Relaxed structures: Cu3Sn with Pt on 6 of 30 Cu sites and Sb on 1 of 10 Sn sites

The cell and atoms relaxed within their starting symmetry. The learned potential PET-MAD chose the sites of any additives.

The crystal (Cu24Pt6SbSn9), relaxed in r2SCAN:
{"group": "Pm", "cell": {"a": 5.493, "b": 4.362, "c": 24.538, "beta": 95.89}, "sites": [["Cu", "1a", 0.0149, 0, 0.0586], ["Cu", "1a", 0.0313, 0, 0.5697], ["Cu", "1a", 0.1161, 0, 0.2612], ["Cu", "1a", 0.1326, 0, 0.7634], ["Cu", "1a", 0.2127, 0, 0.9692], ["Cu", "1a", 0.2294, 0, 0.4631], ["Cu", "1a", 0.327, 0, 0.66], ["Cu", "1a", 0.3457, 0, 0.1724], ["Cu", "1a", 0.4399, 0, 0.8545], ["Cu", "1a", 0.4435, 0, 0.3763], ["Cu", "1a", 0.5423, 0, 0.5716], ["Cu", "1a", 0.6372, 0, 0.7649], ["Cu", "1b", 0.0683, 0.5, 0.6317], ["Cu", "1b", 0.4621, 0.5, 0.434], ["Cu", "1b", 0.5612, 0.5, 0.1402], ["Cu", "1b", 0.5652, 0.5, 0.6306], ["Cu", "1b", 0.6539, 0.5, 0.8233], ["Cu", "1b", 0.659, 0.5, 0.3449], ["Cu", "1b", 0.776, 0.5, 0.5413], ["Cu", "1b", 0.7834, 0.5, 0.0277], ["Cu", "1b", 0.8686, 0.5, 0.7359], ["Cu", "1b", 0.8702, 0.5, 0.2311], ["Cu", "1b", 0.9614, 0.5, 0.4358], ["Cu", "1b", 0.9838, 0.5, 0.9387], ["Pt", "1a", 0.7235, 0, 0.9625], ["Pt", "1a", 0.8369, 0, 0.1646], ["Pt", "1a", 0.9376, 0, 0.3681], ["Pt", "1b", 0.1602, 0.5, 0.8319], ["Pt", "1b", 0.273, 0.5, 0.0351], ["Pt", "1b", 0.3718, 0.5, 0.237], ["Sb", "1b", 0.2703, 0.5, 0.5339], ["Sn", "1a", 0.539, 0, 0.0676], ["Sn", "1a", 0.6399, 0, 0.2711], ["Sn", "1a", 0.7341, 0, 0.4709], ["Sn", "1a", 0.8321, 0, 0.667], ["Sn", "1a", 0.9249, 0, 0.8643], ["Sn", "1b", 0.0758, 0.5, 0.1332], ["Sn", "1b", 0.1727, 0.5, 0.3349], ["Sn", "1b", 0.3636, 0.5, 0.7291], ["Sn", "1b", 0.4586, 0.5, 0.9285]]}
